Relaxed structures from a DFT study of interstitial H in amorphous In-Ga-Zn oxide (In:Ga:Zn = 2:3:1)

They can include metastable forms and reference structures, such as a clean host or a free molecule. Learned potentials proposed many of the starting structures, and made any amorphous part.

A periodic cell (Ga36HIn24O102Zn12, charge -1), relaxed in HSE06:
175
Lattice="13.1329 0 0 0 13.1329 0 0 0 13.1329" pbc="T T T"
In 2.422 3.41 0.006
O 9.493 3.697 0.24
O 3.862 1.969 0.341
O 12.544 8.92 0.284
Ga 5.038 9.259 0.309
Ga 9.932 1.883 0.462
In 7.516 7.151 0.527
Ga 4.007 12.311 0.524
O 0.463 0.121 0.612
In 7.398 3.675 0.563
O 10.321 11.498 0.667
Ga 12.786 1.711 0.833
O 11.684 5.38 0.761
Ga 7.107 0 0.866
In 8.25 10.27 0.946
O 3.657 5.14 0.979
O 8.214 1.453 1.203
Zn 2.684 6.784 1.15
In 12.465 7.226 1.306
O 6.555 8.854 1.292
O 1.894 10.656 1.348
O 0.77 3.043 1.414
O 4.682 10.849 1.387
O 11.163 1.002 1.621
O 3.817 8.371 1.612
Ga 10.008 4.858 1.67
O 9.121 6.543 1.726
O 5.795 3.171 1.88
O 3.34 0.002 2.043
Ga 4.405 1.634 2.067
O 6.143 6.298 2.115
O 7.379 11.757 2.055
O 1.002 6.267 2.181
Ga 11.034 12.293 2.16
In 1.318 12.465 2.323
O 5.933 0.645 2.496
O 8.258 4.149 2.518
Zn 13.011 4.45 2.54
Ga 2.993 9.778 2.506
O 9.203 9.705 2.678
In 4.604 4.7 2.806
O 12.55 11.422 2.81
Zn 5.309 7.875 2.894
O 11.107 4.31 3.045
O 11.637 7.623 3.118
Zn 9.773 7.939 3.073
In 7.239 2.247 3.209
O 3.528 2.781 3.219
In 5.554 11.746 3.212
O 1.513 8.889 3.428
O 9.8 12.374 3.548
In 7.586 5.828 3.612
O 3.452 6.359 3.739
Ga 1.739 7.052 3.712
O 0.987 0.818 3.766
Ga 1.879 2.406 3.929
O 4.032 10.316 3.891
Ga 0.194 10.142 3.965
Ga 8.749 10.83 4.039
O 1 3.96 4.094
O 8.879 2.043 4.329
O 5.845 4.944 4.438
O 6.909 10.738 4.536
O 1.499 11.448 4.508
O 8.645 7.359 4.579
Ga 9.989 0.677 4.664
In 10.292 3.68 4.835
O 5.598 7.932 4.785
O 4.499 12.681 4.835
Zn 12.083 7.166 4.917
O 11.41 1.902 4.959
O 6.103 2.386 5.052
O 0.795 6.59 5.171
O 12.299 9.313 5.24
H 11.403 9.713 5.323
O 8.415 4.627 5.379
Ga 3.343 11.315 5.369
Ga 1.235 0.03 5.502
O 9.657 10.302 5.55
In 4.557 6.191 5.638
Ga 5.916 9.546 5.576
In 4.503 1.358 5.722
O 2.444 1.754 5.679
Ga 1.259 4.878 5.659
O 11.209 5.63 5.768
Ga 6.796 3.843 5.991
Zn 9.346 6.202 6.061
Zn 8.687 8.803 6.208
O 10.084 0.14 6.406
O 2.951 4.811 6.351
O 4.37 10.166 6.464
O 0.024 0.682 6.739
O 2.416 12.27 6.749
Ga 11.344 1.516 6.788
O 0.324 3.861 6.893
O 5.85 5.112 6.94
O 6.98 9.264 7.067
Zn 1.309 2.289 7.195
O 10.506 3.345 7.157
O 3.66 7.232 7.205
O 7.521 2.647 7.434
O 9.505 7.563 7.363
In 9.954 11.444 7.532
In 11.977 5.034 7.668
Ga 3.715 8.963 7.65
O 4.808 1.231 7.764
O 0.583 6.379 7.96
O 1.947 9.32 8.01
Zn 1.486 11.183 8.124
Ga 9.013 3.41 8.245
In 2.649 5.666 8.264
O 12.759 11.552 8.464
O 11.446 1.247 8.582
Ga 6.298 1.895 8.634
O 8.377 5.094 8.566
Ga 0.883 8.018 8.711
Ga 12.964 0.218 8.777
Ga 6.685 8.989 8.849
O 1.413 1.412 8.926
In 6.327 5.506 8.867
Ga 9.094 6.763 8.937
In 3.487 0.368 9.13
O 10.9 5.927 9.127
O 4.838 8.988 9.136
O 5.882 3.522 9.441
O 2.492 3.869 9.384
O 7.261 7.32 9.352
O 12.577 8.705 9.587
O 4.41 5.822 9.69
O 2.169 12.047 9.793
O 4.799 11.957 9.835
O 7.086 0.693 9.858
O 9.301 2.745 9.951
O 2.032 7.062 9.977
O 7.59 10.118 10.031
Ga 4.193 3.752 10.132
Ga 11.526 7.317 10.142
Zn 12.192 10.653 10.069
Ga 1.171 2.834 10.204
O 12.566 3.529 10.201
O 9.786 7.861 10.328
O 4.193 1.794 10.5
In 11.201 1.901 10.539
O 12.525 0.28 10.645
In 3.951 7.823 10.623
Ga 8.096 1.766 10.938
Ga 3.548 11.025 10.853
Ga 9.016 9.376 10.979
In 6.464 11.715 10.974
O 2.671 9.45 11.116
O 10.408 10.622 11.136
O 12.461 6.482 11.449
Ga 1.17 6.485 11.502
In 1.069 12.949 11.736
O 1.508 1.989 11.781
O 0.059 10.991 11.776
O 9.587 1.012 11.876
O 4.248 4.087 11.916
O 5.131 10.233 11.882
Zn 9.72 12.226 12.018
Ga 5.066 1.752 12.099
O 6.815 2.424 12.092
In 12.277 4.454 12.135
O 1.25 4.752 12.066
O 2.921 12.125 12.252
O 4.844 7.383 12.416
O 7.843 11.923 12.521
O 11.691 2.478 12.655
O 6.805 5.43 12.712
O 8.565 8.786 12.664
In 1.305 9.616 12.721
Ga 4.956 5.552 12.762
O 1.72 7.55 12.844
O 5.55 0.034 12.854
Zn 11.592 10.411 12.85

A periodic cell (Ga36HIn24O102Zn12, charge -1), relaxed in r2SCAN:
175
Lattice="13.1329 0 0 0 13.1329 0 0 0 13.1329" pbc="T T T"
In 2.433 3.402 -0.001
O 12.534 8.909 0.181
O 3.88 1.952 0.324
O 9.557 3.711 0.274
Ga 5.026 9.283 0.344
Ga 9.968 1.883 0.46
In 7.509 7.154 0.489
Ga 4.02 12.319 0.512
O 0.453 0.059 0.574
In 7.429 3.67 0.588
O 10.384 11.533 0.623
Ga 12.829 1.678 0.802
Ga 7.126 0.001 0.881
O 11.8 5.287 0.852
In 8.239 10.281 0.913
O 3.594 5.147 0.989
O 8.243 1.468 1.214
Zn 2.673 6.826 1.236
In 12.401 7.271 1.288
O 6.554 8.843 1.332
O 1.945 10.61 1.34
O 4.832 10.917 1.325
O 0.811 2.998 1.439
O 9.221 6.574 1.547
O 11.201 1.041 1.639
Ga 10.028 4.889 1.717
O 3.801 8.406 1.678
O 5.815 3.185 1.911
O 3.358 0.007 2.037
Ga 4.431 1.641 2.054
O 6.08 6.283 2.096
O 7.463 11.778 2.1
Ga 11.097 12.296 2.131
O 0.963 6.366 2.192
In 1.349 12.438 2.31
Zn 13.035 4.483 2.448
O 5.954 0.634 2.466
O 8.322 4.131 2.559
Ga 2.844 9.7 2.643
O 9.271 9.723 2.589
In 4.53 4.711 2.812
O 12.602 11.475 2.838
Zn 5.366 7.939 2.911
Zn 9.741 7.952 3.015
O 11.64 7.723 3.143
In 7.271 2.206 3.232
O 3.51 2.789 3.176
O 11.109 4.615 3.239
In 5.581 11.703 3.192
O 9.83 12.378 3.486
In 7.487 5.766 3.62
O 0.957 0.842 3.717
O 1.394 8.975 3.661
Ga 1.834 2.424 3.818
O 3.316 6.396 3.789
Ga 1.591 7.116 3.803
O 4.043 10.296 3.863
O 0.964 3.976 4.036
Ga 8.747 10.813 3.959
Ga 0.09 10.381 4.321
O 8.864 1.954 4.447
Zn 11.809 6.369 4.423
O 8.631 7.248 4.388
O 5.739 4.923 4.458
O 6.929 10.663 4.503
O 1.656 11.561 4.494
Ga 10.107 0.649 4.617
O 5.63 7.89 4.818
O 4.589 12.662 4.838
O 11.427 1.988 4.917
In 10.159 3.685 4.94
O 6.109 2.385 5.041
O 0.531 6.483 5.127
O 8.3 4.653 5.447
O 9.671 10.299 5.435
Ga 3.435 11.306 5.38
Ga 1.365 0.093 5.47
O 2.461 1.778 5.622
Ga 1.185 4.843 5.644
In 4.482 6.189 5.633
Ga 6.044 9.48 5.628
In 4.515 1.35 5.707
O 10.99 5.526 5.888
Ga 6.722 3.835 6.039
Zn 9.19 6.397 6.014
In 11.429 11.106 6.348
O 10.536 13.028 6.254
O 2.867 4.776 6.355
O 4.427 10.115 6.456
O 0.131 0.702 6.706
Ga 11.473 1.523 6.726
O 2.538 12.309 6.797
O 0.24 3.788 6.853
Zn 8.944 9.397 6.924
O 5.726 5.069 6.987
Zn 1.41 2.345 7.196
O 10.461 3.268 7.18
O 3.595 7.22 7.204
O 7.023 9.392 7.192
O 9.401 7.607 7.411
O 7.478 2.628 7.456
Ga 3.7 8.953 7.643
In 11.934 4.978 7.722
O 4.792 1.277 7.76
O 0.546 6.335 7.969
O 1.912 9.306 7.965
O 10.488 10.158 8.046
Zn 1.565 11.185 8.102
Ga 8.973 3.403 8.248
H 10.941 9.319 8.214
In 2.62 5.65 8.276
O 12.795 11.559 8.294
O 11.501 1.253 8.521
O 8.341 5.09 8.588
Ga 13.02 0.23 8.717
Ga 6.266 1.901 8.677
Ga 0.868 7.989 8.703
O 1.435 1.427 8.917
In 6.297 5.522 8.89
Ga 6.63 9.004 8.935
Ga 9.066 6.75 8.97
In 3.474 0.353 9.084
O 10.866 5.904 9.188
O 4.786 8.968 9.154
O 2.489 3.845 9.373
O 7.227 7.33 9.427
O 5.896 3.531 9.501
O 12.521 8.695 9.511
O 4.372 5.819 9.718
O 4.786 11.943 9.804
O 2.136 12.046 9.787
O 7.057 0.685 9.897
O 9.298 2.734 9.949
Zn 12.106 10.697 9.944
O 1.992 7.049 9.982
O 7.583 10.169 10.035
O 12.548 3.534 10.15
Ga 4.187 3.756 10.148
Ga 1.162 2.841 10.213
Ga 11.515 7.308 10.178
O 9.781 7.882 10.335
O 4.189 1.788 10.488
In 11.202 1.865 10.489
O 12.509 0.208 10.572
In 3.923 7.807 10.677
Ga 3.558 11.002 10.836
Ga 8.095 1.769 10.95
O 2.632 9.45 11.045
Ga 9.013 9.414 10.954
In 6.445 11.76 10.997
O 10.401 10.664 11.092
Ga 1.165 6.468 11.532
O 12.438 6.497 11.516
O 0.06 10.954 11.669
In 1.066 12.911 11.691
O 1.477 1.965 11.782
O 9.595 1.02 11.876
O 4.234 4.094 11.936
O 5.118 10.187 11.853
O 1.227 4.711 12.026
Zn 9.731 12.244 12.01
Ga 5.085 1.748 12.078
O 6.829 2.436 12.108
In 12.238 4.436 12.115
O 2.925 12.092 12.246
O 4.871 7.389 12.463
O 7.86 11.934 12.541
O 11.724 2.44 12.617
O 8.517 8.809 12.619
O 6.801 5.402 12.709
In 1.323 9.614 12.693
O 5.576 0.031 12.809
Ga 4.949 5.553 12.812
O 1.809 7.543 12.823
Zn 11.625 10.448 12.785

A periodic cell (Ga36HIn24O102Zn12, charge -1), relaxed in HSE06:
175
Lattice="13.1329 0 0 0 13.1329 0 0 0 13.1329" pbc="T T T"
O 12.531 8.896 0.189
O 3.91 1.995 0.325
O 9.545 3.702 0.291
Ga 5.011 9.279 0.348
Ga 9.956 1.879 0.457
In 7.514 7.151 0.508
Ga 4.026 12.32 0.512
O 0.463 0.081 0.575
In 7.429 3.676 0.598
O 10.39 11.526 0.626
Ga 12.816 1.686 0.787
O 11.795 5.301 0.842
Ga 7.121 0.001 0.892
In 8.212 10.272 0.913
O 3.607 5.154 1
O 8.235 1.462 1.214
Zn 2.664 6.822 1.224
In 12.403 7.266 1.296
O 6.543 8.835 1.312
O 1.932 10.618 1.339
O 4.818 10.916 1.335
O 0.788 3.023 1.384
O 9.223 6.567 1.533
O 11.195 1.038 1.621
Ga 10.032 4.889 1.713
O 3.787 8.412 1.679
O 5.832 3.189 1.927
O 3.351 0.026 2.014
Ga 4.434 1.645 2.051
O 6.086 6.29 2.114
O 7.445 11.77 2.094
Ga 11.088 12.304 2.129
O 0.96 6.375 2.203
In 1.349 12.457 2.303
Zn 13.05 4.47 2.45
O 5.949 0.636 2.479
O 8.322 4.131 2.562
Ga 2.835 9.711 2.638
O 9.235 9.718 2.586
In 4.535 4.713 2.812
O 12.601 11.498 2.83
Zn 5.343 7.927 2.923
Zn 9.727 7.947 3.003
O 11.624 7.711 3.131
In 7.256 2.208 3.241
O 3.515 2.802 3.156
O 11.113 4.598 3.231
In 5.577 11.7 3.193
O 9.826 12.377 3.487
In 7.48 5.742 3.621
O 0.993 0.851 3.724
O 1.389 8.98 3.66
O 3.32 6.405 3.8
Ga 1.598 7.125 3.806
Ga 1.88 2.421 3.864
O 4.036 10.301 3.854
O 0.985 3.961 4.041
Ga 8.735 10.814 3.953
Ga 0.095 10.402 4.302
O 8.847 1.947 4.441
Zn 11.819 6.354 4.406
O 8.622 7.219 4.366
O 5.729 4.925 4.457
O 6.92 10.671 4.503
O 1.654 11.564 4.463
Ga 10.081 0.643 4.627
O 5.622 7.901 4.831
O 4.593 12.652 4.839
O 11.397 1.979 4.924
In 10.152 3.676 4.932
O 6.092 2.385 5.056
O 0.535 6.474 5.114
O 8.3 4.633 5.443
O 9.658 10.305 5.425
Ga 3.431 11.298 5.368
Ga 1.369 0.086 5.466
O 2.497 1.768 5.637
Ga 1.203 4.846 5.637
In 4.49 6.194 5.636
Ga 6.04 9.49 5.634
In 4.543 1.309 5.747
O 10.982 5.517 5.868
Ga 6.726 3.828 6.047
Zn 9.188 6.392 5.995
In 11.421 11.1 6.313
O 10.534 13.02 6.254
O 2.875 4.791 6.358
O 4.416 10.106 6.448
O 0.135 0.712 6.695
Ga 11.467 1.511 6.728
O 2.521 12.285 6.761
O 0.256 3.806 6.853
Zn 8.945 9.401 6.925
O 5.753 5.088 6.975
Zn 1.401 2.338 7.188
O 10.462 3.268 7.179
O 3.596 7.218 7.202
O 7.019 9.421 7.199
O 9.356 7.598 7.399
O 7.479 2.631 7.469
Ga 3.699 8.948 7.64
In 11.939 4.994 7.68
O 4.803 1.243 7.788
O 0.559 6.341 7.962
O 1.918 9.304 7.979
O 10.517 10.15 8.008
Zn 1.574 11.19 8.104
H 10.983 9.326 8.189
Ga 8.981 3.402 8.254
In 2.619 5.653 8.271
O 12.81 11.572 8.312
O 11.515 1.258 8.523
O 8.338 5.075 8.626
Ga 13.028 0.236 8.723
Ga 6.272 1.902 8.69
Ga 0.869 7.989 8.701
O 1.449 1.424 8.912
In 6.294 5.518 8.88
Ga 6.628 8.998 8.931
Ga 9.057 6.743 8.96
In 3.493 0.368 9.145
O 10.874 5.917 9.133
O 4.784 8.965 9.153
O 2.488 3.855 9.377
O 7.216 7.323 9.406
O 5.875 3.538 9.484
O 12.515 8.682 9.503
O 4.369 5.829 9.696
O 4.796 11.951 9.839
O 2.161 12.05 9.788
O 7.061 0.697 9.91
O 9.312 2.716 9.946
Zn 12.121 10.69 9.949
O 1.989 7.057 9.986
O 7.581 10.146 10.049
Ga 1.169 2.833 10.208
O 12.561 3.52 10.178
Ga 4.181 3.776 10.152
Ga 11.509 7.291 10.161
O 9.774 7.859 10.333
O 4.202 1.806 10.508
In 11.213 1.87 10.489
O 12.53 0.23 10.576
In 3.914 7.806 10.662
Ga 3.559 11.006 10.856
Ga 8.107 1.769 10.958
Ga 9.015 9.392 10.963
In 6.451 11.732 11.008
O 2.646 9.451 11.083
O 10.397 10.648 11.093
Ga 1.157 6.472 11.527
O 12.436 6.47 11.483
O 0.065 10.955 11.681
In 1.066 12.912 11.702
O 1.499 1.965 11.773
O 9.598 1.01 11.877
O 4.215 4.134 11.929
O 5.118 10.204 11.875
O 1.237 4.725 12.039
Zn 9.722 12.229 12.024
Ga 5.106 1.751 12.087
O 6.841 2.453 12.108
In 12.27 4.427 12.133
O 2.929 12.115 12.246
O 4.836 7.394 12.451
O 7.849 11.923 12.547
O 11.709 2.448 12.611
O 8.517 8.804 12.629
O 6.791 5.413 12.741
In 1.311 9.61 12.704
O 5.58 0.042 12.828
Ga 4.943 5.568 12.817
O 1.773 7.544 12.83
Zn 11.616 10.428 12.783
In 2.437 3.402 13.119

A periodic cell (Ga36In24O102Zn12), relaxed in r2SCAN:
174
Lattice="13.1329 0 0 0 13.1329 0 0 0 13.1329" pbc="T T T"
In 2.388 3.351 0.009
O 9.572 3.704 0.245
O 3.827 1.861 0.309
Ga 9.962 1.867 0.452
In 7.448 3.68 0.522
In 7.467 7.179 0.538
Ga 5.081 9.533 0.451
Ga 3.948 12.499 0.533
O 0.444 13.113 0.635
O 10.325 11.507 0.656
Ga 7.075 0.02 0.843
Ga 12.81 1.594 0.849
O 11.798 5.211 0.787
O 12.612 9.17 0.764
O 3.596 5.06 0.92
Zn 2.905 6.895 0.899
In 12.65 7.098 0.894
In 8.32 10.318 1.011
O 8.213 1.493 1.179
O 9.316 6.664 1.415
O 6.556 8.93 1.403
O 4.779 11.099 1.385
O 0.796 2.929 1.45
O 1.844 10.615 1.479
O 3.844 8.502 1.585
O 11.158 0.998 1.683
Ga 10.011 4.939 1.662
O 5.799 3.216 1.837
O 1.032 6.163 2.042
O 3.266 0.089 2.095
Ga 4.402 1.672 2.061
O 6.117 6.361 2.114
O 7.47 11.838 2.086
Ga 11.012 12.263 2.171
O 5.927 0.667 2.449
Zn 13.05 4.447 2.43
O 8.307 4.266 2.477
In 1.305 12.415 2.477
Ga 12.876 9.496 2.633
Ga 2.908 9.727 2.668
O 9.413 9.806 2.718
In 4.554 4.74 2.763
Zn 9.849 7.962 2.84
O 12.488 11.294 2.8
Zn 5.35 7.987 2.946
O 11.851 7.902 2.957
In 7.247 2.262 3.162
O 3.509 2.812 3.205
O 11.128 4.797 3.199
In 5.675 11.72 3.247
O 1.387 8.783 3.312
Ga 1.679 6.945 3.592
O 9.868 12.416 3.619
O 0.812 0.863 3.75
In 7.493 5.842 3.659
O 3.444 6.425 3.714
Ga 1.809 2.384 3.789
O 4.131 10.237 3.886
O 0.956 3.943 4.029
Ga 8.903 10.792 4.181
O 8.93 2.158 4.259
Zn 11.89 6.473 4.305
O 8.826 7.25 4.277
O 5.766 4.912 4.427
Ga 10.126 0.844 4.537
O 1.82 11.661 4.541
O 7.052 10.65 4.554
O 5.742 7.868 4.845
O 11.462 2.145 4.894
In 10.188 3.842 4.889
O 4.712 12.636 4.899
O 6.17 2.382 5.015
O 0.604 6.48 4.986
Ga 3.48 11.336 5.405
Ga 1.354 0.064 5.499
O 8.325 4.751 5.462
In 4.534 1.38 5.642
O 2.459 1.734 5.599
Ga 1.167 4.837 5.614
In 4.517 6.179 5.621
Ga 6.126 9.473 5.671
O 9.834 10.399 5.7
O 11.06 5.662 5.819
Ga 6.771 3.841 6.014
Zn 9.252 6.524 5.988
O 10.246 0.318 6.308
O 2.858 4.774 6.314
O 4.478 10.116 6.46
O 0.069 0.699 6.681
Ga 11.498 1.75 6.729
O 0.212 3.792 6.843
O 2.58 12.329 6.942
O 5.745 5.051 6.963
In 10.824 11.678 7.052
Zn 1.424 2.36 7.164
O 10.494 3.403 7.19
O 3.607 7.216 7.181
O 7.107 9.379 7.228
Zn 9.089 9.422 7.243
O 7.529 2.633 7.423
O 9.432 7.578 7.493
Ga 3.695 8.956 7.609
O 4.826 1.248 7.691
In 11.935 5.092 7.668
O 0.565 6.364 7.899
O 1.911 9.306 7.975
Zn 1.5 11.165 8.145
In 2.624 5.637 8.238
O 12.698 11.571 8.24
Ga 8.994 3.411 8.261
O 11.47 1.232 8.496
O 10.15 10.477 8.516
Ga 6.298 1.853 8.607
Ga 13.021 0.242 8.702
O 8.333 5.064 8.673
Ga 0.852 7.996 8.688
In 3.47 0.237 8.936
O 1.43 1.398 8.867
In 6.283 5.478 8.882
Ga 6.628 8.987 8.944
Ga 9.041 6.719 9.039
O 4.779 8.956 9.129
O 10.894 5.873 9.243
O 2.441 3.815 9.319
O 5.874 3.469 9.435
O 7.185 7.3 9.451
O 12.539 8.654 9.577
O 4.346 5.748 9.683
Zn 11.74 10.507 9.733
O 4.76 11.882 9.8
O 2.104 12.013 9.832
O 7.071 0.646 9.851
O 9.304 2.694 9.939
Ga 4.147 3.624 10.037
O 1.978 7.032 9.963
O 7.531 10.127 10.1
Ga 1.162 2.765 10.184
O 12.551 3.479 10.168
Ga 11.477 7.307 10.207
O 4.145 1.684 10.402
O 9.734 7.826 10.43
O 12.519 0.199 10.549
In 11.185 1.817 10.493
In 3.952 7.761 10.605
Ga 3.542 10.973 10.849
Ga 8.082 1.734 10.927
Ga 8.958 9.381 11.012
In 6.426 11.77 10.993
O 2.665 9.385 11.091
O 10.379 10.573 11.25
Ga 1.153 6.475 11.485
O 12.401 6.565 11.63
O 0.049 10.889 11.703
In 1.032 12.865 11.707
O 1.462 1.934 11.777
O 9.581 0.987 11.868
O 4.267 3.869 11.86
O 5.134 10.15 11.873
Ga 5.032 1.808 12.017
O 1.232 4.74 12.034
Zn 9.682 12.213 12.021
O 6.816 2.438 12.058
In 12.246 4.356 12.082
O 2.845 11.936 12.342
O 4.471 7.127 12.462
O 7.82 11.945 12.547
O 11.722 2.36 12.644
Ga 4.931 5.371 12.677
O 6.777 5.434 12.685
O 8.473 8.832 12.701
In 1.422 9.75 12.73
O 5.53 0.059 12.755
Zn 11.666 10.507 12.803
O 1.46 7.593 12.912
